Relaxed structures: P4/nmm BiOI(001) on Fd-3m Ge(100)

1 cell of BiOI(001) on 1 of Ge(100), with [010] along [011]; the film is strained by +0.1% and +0.1% in the plane and +0.6% along its normal. The learned potential PET-MAD placed the film on the substrate, for up to three pairs of terminations. DFT then relaxed up to 6 Å on each side of the interface, with the rest of the substrate held and the rest of the film rigid, and the same atoms of each slab alone.

The interface (4 Bi, 16 Ge, 2 H, 4 I and 4 O atoms), relaxed in r2SCAN+rVV10:
30
Lattice="4.0008 0 0 0 4.0008 0 0 0 53.76" pbc="T T F"
H 1.194 2.016 6.843
H 2.812 2.007 6.848
Ge 0.005 2.009 7.787
Ge 0.003 0.008 9.164
Ge 2.004 0.005 10.573
Ge 2.001 2.005 11.994
Ge 0 2 13.411
Ge 0 0 14.826
Ge 2 0 16.24
Ge 2 2 17.655
Ge 0 2 19.069
Ge 0 0 20.484
Ge 2 0 21.898
Ge 2 2 23.313
Ge 0.002 1.998 24.73
Ge 3.993 3.998 26.156
Ge 1.963 3.99 27.634
Ge 2.933 1.988 28.754
I 1.544 2.108 31.574
Bi 3.539 0.102 33.449
O 1.55 0.103 34.648
O 3.549 2.104 34.649
Bi 1.549 2.103 35.873
I 3.55 0.103 37.716
I 1.549 2.103 40.873
Bi 3.55 0.103 42.718
O 1.549 0.102 43.937
O 3.55 2.102 43.934
Bi 1.545 2.101 45.15
I 3.553 0.104 47.006

The strained slab of P4/nmm BiOI(001) alone (4 Bi, 4 I and 4 O atoms), relaxed in r2SCAN+rVV10:
12
Lattice="4.0008 0 0 0 4.0008 0 0 0 28.8" pbc="T T F"
I 1.568 2.104 6.689
Bi 3.564 0.101 8.546
O 1.567 0.101 9.761
O 3.567 2.103 9.76
Bi 1.567 2.103 10.978
I 3.568 0.103 12.821
I 1.567 2.103 15.979
Bi 3.568 0.103 17.823
O 1.567 0.102 19.042
O 3.568 2.102 19.039
Bi 1.563 2.101 20.255
I 3.571 0.103 22.111
